Relaxed structures: TiN(001) on YAlO3(100) (orthorhombic perovskite structure)

The metal film is strained to fit the substrate, and the learned potential PET-MAD placed it. DFT then relaxed the substrate's upper half and the film's two nearest planes, with the rest of the film rigid.

The interface (16 Al, 36 N, 48 O, 36 Ti and 16 Y atoms), relaxed in r2SCAN+rVV10:
152
Lattice="-7.3621 5.1685 0 -7.3621 -5.1685 0 0 0 29.3348" pbc="T T F"
O -7.245 -3.524 5.5
O -11.162 1.644 5.5
O -7.245 1.645 5.5
O -3.8 1.644 5.5
Y -9.204 -2.727 6.146
Y -9.204 2.442 6.146
O -12.885 -0.429 6.191
O -5.522 -0.428 6.191
O -9.203 0.217 6.425
O -1.841 0.217 6.425
Al -7.26 -5.041 6.499
Al -11.147 0.127 6.499
Al -7.26 0.127 6.499
Al -3.785 0.127 6.499
Y -5.522 -2.613 6.552
Y -5.522 2.555 6.552
O -10.752 -1.499 7.439
O -7.655 -1.499 7.439
O -3.39 -1.499 7.439
O -7.655 3.669 7.439
O -7.042 -4.132 8.054
O -11.364 1.036 8.054
O -7.042 1.036 8.054
O -4.002 1.036 8.054
Y -9.203 -0.115 8.748
Y -1.841 -0.115 8.748
O -5.522 -2.137 8.93
O -5.522 3.032 8.93
Al -7.33 -2.571 9.038
Al -3.714 -2.571 9.038
Al -7.33 2.597 9.038
Al -3.714 2.597 9.038
O -9.203 -2.997 9.087
O -9.203 2.171 9.087
Y -12.884 0.053 9.427
Y -5.522 0.053 9.427
O -10.72 -1.067 10.169
O -7.685 -1.067 10.169
O -3.358 -1.067 10.169
O -7.685 4.101 10.169
O -7.039 -3.647 10.669
O -11.371 1.52 10.659
O -7.053 1.514 10.654
O -3.998 1.522 10.664
Y -9.21 -2.526 11.375
Y -9.203 2.598 11.366
O -12.902 -0.46 11.674
O -5.511 -0.421 11.693
Al -11.059 -0.004 11.786
Al -7.389 -0.024 11.776
Al -3.641 -0.012 11.762
Al -7.38 5.152 11.759
O -9.228 0.395 11.873
O -1.823 0.446 11.87
Y -5.522 -2.693 12.089
Y -5.537 2.452 12.083
O -3.325 -1.575 12.748
O -10.749 -1.58 12.792
O -7.683 -1.594 12.79
O -7.687 3.579 12.769
O -7.113 1.026 13.322
O -7.071 -4.117 13.419
O -11.416 1.051 13.364
O -3.91 1.074 13.371
Y -9.26 -0.163 14.179
Y -1.79 0.071 14.196
Al -3.586 -2.49 14.298
Al -7.56 2.532 14.281
Al -10.999 -2.526 14.36
Al -7.359 -2.47 14.407
O -5.47 -2.254 14.39
O -5.582 2.66 14.462
O -9.178 -2.894 14.749
O -9.302 1.964 14.671
Y -13.001 -0.172 14.802
Y -5.458 0.004 14.765
O -11.02 -0.994 15.294
O -3.451 -0.875 15.255
O -7.462 -0.845 15.287
O -7.731 3.969 15.294
N -5.272 -0.12 17.206
N -11.777 1.038 17.171
N -7.669 1.615 17.24
N -3.607 2.148 17.236
Ti -11.283 -0.984 17.344
Ti -7.319 -0.455 17.324
Ti -3.19 0.074 17.342
N -1.163 0.454 17.3
Ti -8.063 3.645 17.294
N -5.999 3.934 17.32
Ti -8.949 -2.749 17.38
N -6.878 -2.429 17.366
Ti -4.824 -2.154 17.426
N -9.31 -0.694 17.381
Ti -9.705 1.351 17.425
Ti -5.65 1.941 17.421
Ti -6.496 -4.373 17.484
N -2.739 -1.881 17.465
Ti -5.236 -0.129 19.4
N -3.196 0.149 19.447
Ti -11.765 1.005 19.43
Ti -7.671 1.598 19.439
N -5.637 1.88 19.45
Ti -3.601 2.16 19.428
N -6.461 -4.431 19.482
N -8.919 -2.723 19.453
Ti -6.879 -2.413 19.498
N -4.82 -2.144 19.457
Ti -2.763 -1.857 19.513
N -11.353 -0.996 19.47
Ti -9.313 -0.709 19.486
N -7.277 -0.413 19.46
Ti -1.16 0.431 19.474
N -9.72 1.302 19.465
N -8.081 3.601 19.457
Ti -6.031 3.901 19.466
Ti -6.456 -4.444 21.615
Ti -8.91 -2.722 21.615
N -6.865 -2.434 21.615
Ti -4.82 -2.147 21.615
N -2.775 -1.86 21.615
Ti -11.364 -0.999 21.615
N -9.319 -0.712 21.615
Ti -7.274 -0.424 21.615
N -5.229 -0.137 21.615
Ti -3.184 0.15 21.615
N -1.139 0.437 21.615
N -11.773 1.011 21.615
Ti -9.728 1.298 21.615
N -7.683 1.586 21.615
Ti -5.638 1.873 21.615
N -3.593 2.16 21.615
Ti -8.092 3.595 21.615
N -6.047 3.883 21.615
N -6.456 -4.444 23.727
N -8.91 -2.722 23.727
Ti -6.865 -2.434 23.727
N -4.82 -2.147 23.727
Ti -2.775 -1.86 23.727
N -11.364 -0.999 23.727
Ti -9.319 -0.712 23.727
N -7.274 -0.424 23.727
Ti -5.229 -0.137 23.727
N -3.184 0.15 23.727
Ti -1.139 0.437 23.727
Ti -11.773 1.011 23.727
N -9.728 1.298 23.727
Ti -7.683 1.585 23.727
N -5.638 1.873 23.727
Ti -3.593 2.16 23.727
N -8.092 3.595 23.727
Ti -6.047 3.883 23.727

The substrate's slab alone (16 Al, 48 O and 16 Y atoms), relaxed in r2SCAN+rVV10:
80
Lattice="-7.3621 5.1685 0 -7.3621 -5.1685 0 0 0 29.3348" pbc="T T F"
O -7.245 -3.524 5.5
O -11.162 1.644 5.5
O -7.245 1.645 5.5
O -3.8 1.644 5.5
Y -9.204 -2.727 6.146
Y -9.204 2.442 6.146
O -12.885 -0.429 6.19
O -5.522 -0.428 6.19
O -9.203 0.217 6.425
O -1.841 0.217 6.425
Al -7.26 -5.041 6.499
Al -11.147 0.127 6.499
Al -7.26 0.127 6.499
Al -3.785 0.127 6.499
Y -5.522 -2.613 6.552
Y -5.522 2.555 6.552
O -10.752 -1.499 7.439
O -7.655 -1.499 7.439
O -3.39 -1.499 7.439
O -7.655 3.669 7.439
O -7.042 -4.132 8.054
O -11.364 1.036 8.054
O -7.042 1.036 8.054
O -4.002 1.036 8.054
Y -9.203 -0.115 8.748
Y -1.841 -0.115 8.748
O -5.522 -2.137 8.93
O -5.522 3.032 8.93
Al -7.33 -2.571 9.038
Al -3.714 -2.571 9.038
Al -7.33 2.597 9.038
Al -3.714 2.597 9.038
O -9.203 -2.997 9.087
O -9.203 2.171 9.087
Y -12.884 0.053 9.427
Y -5.522 0.053 9.427
O -10.72 -1.067 10.169
O -7.685 -1.067 10.169
O -3.358 -1.067 10.169
O -7.685 4.101 10.169
O -7.044 -3.647 10.659
O -11.362 1.522 10.659
O -7.044 1.522 10.659
O -4 1.522 10.659
Y -9.203 -2.535 11.377
Y -9.203 2.634 11.377
O -12.884 -0.417 11.712
O -5.522 -0.417 11.712
Al -11.012 0.01 11.772
Al -7.394 0.01 11.772
Al -3.65 0.01 11.772
Al -0.031 0.01 11.772
O -9.203 0.443 11.88
O -1.841 0.443 11.88
Y -5.522 -2.7 12.068
Y -5.522 2.468 12.068
O -10.723 -1.551 12.753
O -7.683 -1.551 12.753
O -3.361 -1.551 12.753
O -7.683 3.617 12.753
O -7.068 -4.089 13.378
O -11.337 1.08 13.378
O -7.068 1.08 13.378
O -3.975 1.08 13.378
Al -10.94 -2.459 14.31
Al -7.466 -2.459 14.31
Al -3.577 -2.459 14.31
Y -9.203 -0.03 14.257
Y -1.841 -0.03 14.257
Al -7.466 2.709 14.31
O -5.522 -2.365 14.386
O -5.522 2.803 14.386
O -9.203 -3.015 14.617
O -9.203 2.153 14.617
Y -12.884 -0.143 14.677
Y -5.522 -0.143 14.677
O -10.924 -0.945 15.312
O -7.482 -0.945 15.312
O -3.562 -0.945 15.312
O -7.482 4.224 15.312

The strained film alone (36 N and 36 Ti atoms), relaxed in r2SCAN+rVV10:
72
Lattice="-7.3621 5.1685 0 -7.3621 -5.1685 0 0 0 29.3348" pbc="T T F"
N -9.018 -3.839 17.467
N -4.928 -3.264 17.467
N -11.472 -2.116 17.467
N -7.382 -1.541 17.467
N -3.292 -0.967 17.467
N -13.926 -0.393 17.467
N -9.836 0.181 17.467
N -5.746 0.756 17.467
N -8.2 2.478 17.467
Ti -6.973 -3.551 17.635
Ti -9.427 -1.829 17.635
Ti -5.336 -1.254 17.635
Ti -1.246 -0.68 17.635
Ti -11.88 -0.106 17.635
Ti -7.791 0.469 17.635
Ti -3.7 1.043 17.635
Ti -10.245 2.191 17.635
Ti -6.154 2.766 17.635
Ti -9.017 -3.838 19.657
N -6.972 -3.551 19.655
Ti -4.927 -3.264 19.657
Ti -11.471 -2.116 19.657
N -9.426 -1.828 19.655
Ti -7.381 -1.541 19.657
N -5.336 -1.254 19.655
Ti -3.291 -0.967 19.657
N -1.246 -0.68 19.655
Ti -13.925 -0.393 19.657
N -11.88 -0.106 19.655
Ti -9.835 0.181 19.657
N -7.79 0.469 19.655
Ti -5.745 0.756 19.657
N -3.7 1.043 19.655
N -10.244 2.191 19.655
Ti -8.199 2.479 19.657
N -6.154 2.766 19.655
N -9.018 -3.839 21.804
Ti -6.973 -3.551 21.804
N -4.928 -3.264 21.804
N -11.472 -2.116 21.804
Ti -9.427 -1.829 21.804
N -7.382 -1.541 21.804
Ti -5.337 -1.254 21.804
N -3.292 -0.967 21.804
Ti -1.247 -0.68 21.804
N -13.926 -0.393 21.804
Ti -11.881 -0.106 21.804
N -9.836 0.181 21.804
Ti -7.791 0.469 21.804
N -5.746 0.756 21.804
Ti -3.701 1.043 21.804
Ti -10.245 2.191 21.804
N -8.2 2.478 21.804
Ti -6.155 2.766 21.804
Ti -9.018 -3.839 23.917
N -6.973 -3.551 23.917
Ti -4.928 -3.264 23.917
Ti -11.472 -2.116 23.917
N -9.427 -1.829 23.917
Ti -7.382 -1.541 23.917
N -5.337 -1.254 23.917
Ti -3.292 -0.967 23.917
N -1.247 -0.68 23.917
Ti -13.926 -0.393 23.917
N -11.881 -0.106 23.917
Ti -9.836 0.181 23.917
N -7.791 0.469 23.917
Ti -5.746 0.756 23.917
N -3.701 1.043 23.917
N -10.245 2.191 23.917
Ti -8.2 2.478 23.917
N -6.155 2.766 23.917
